Crystal record: Ti3IrGa5 (P-62m)

This crystal was modelled from Zr3IrGa5 (P-62m; itself a constructed crystal) by replacing Zr by Ti.

r2SCAN: meta-GGA DFT (our DFT code), gave the structure
HSE06: hybrid DFT (our DFT code), relaxed for itself
PBEsol: plane-wave DFT (our DFT code), relaxed for itself

Computing times, on virtual CPUs of a shared AMD EPYC server
Method | k-points | One run
r2SCAN (our DFT code) | 6×6×8 | 66 s on 1 CPU
PBEsol (our DFT code) | 6×6×8 | 36 s on 1 CPU
MS-PBEl (VASP) | 6×6×8 | not given
r2SCAN+SOC (our DFT code) | 6×6×8 | 2.5 min on 1 CPU
HSE06 (our DFT code) | 6×6×8 | 65 s on 6 CPUs
PBEsol+DMFT (w2dynamics) | 8×6×6 | not given
One run is the wall time to compute the 9-atom cell from scratch, at fixed geometry with those k-points, plus any analysis of its bands, orbitals and charges, which differs between methods. DMFT's k-points and times are for primitive cells, which can have fewer atoms, and one run covers its bands and all the iterations of its loop.

The resistivity is only the part that phonons cause in a perfect, ordered crystal, by the Boltzmann equation with harmonic phonons and no thermal expansion. In tests, half of 74 compounds measured 1.1 to 2 times r2SCAN's value, or 1.2 to 2.1 times PBEsol's, in part from their defects. A quarter measured more, carbides often several times as much, and a few about a third less than was computed. Spin-orbit coupling is left out, and can matter with Ir: in tests with Ta, W, Re, Ir and Pt, leaving it out put the resistivity 4 to 36% low. With a mean free path under about 3 nm a real metal's resistivity begins to saturate. That is left out, and may be why PBEsol puts titanium's and vanadium's about 25% high. Vanadium's is 60% high in r2SCAN, which makes its coupling too strong. The mean over directions is the inverse of the mean conductivity, and is near a polycrystal's value. HSE06 tends to make a metal's bands too wide and its moments too large, so a GGA is often nearer to measurement.

The crystal is hexagonal, P-62m (No. 189), with a = 6.484 Å, c = 3.875 Å. Its sites are Ga 2d (1/3, 2/3, 1/2), 3g (0, 0.7464, 1/2); Ti 3f (0, 0.4066, 0); Ir 1a (0, 0, 0).

Method | Formation energy (eV/atom) | Volume per atom (Å³) | Resistivity from phonons at 300 K (mean over directions), in μΩ cm | Bulk modulus (GPa)
r2SCAN | −0.549 | 15.68 | 129.6 | n/a
HSE06 | −0.552 | 15.67 | n/a | n/a
PBEsol | −0.524 | 15.42 | 96.6 | 137

It has no band gap in r2SCAN, and the states at the Fermi level are mainly Ti d. It has none in HSE06 either. Dynamical mean-field theory (PBEsol+DMFT in w2dynamics; U = 3.7 eV and J = 0.57 eV on Ti d) describes the paramagnet at 600 K. Such results depend on U and J. The paramagnet is a Fermi liquid. It has a mass enhancement of 1.2 and no large unscreened d moment.

At 0 K, r2SCAN finds no imaginary vibration in a supercell of 108 atoms.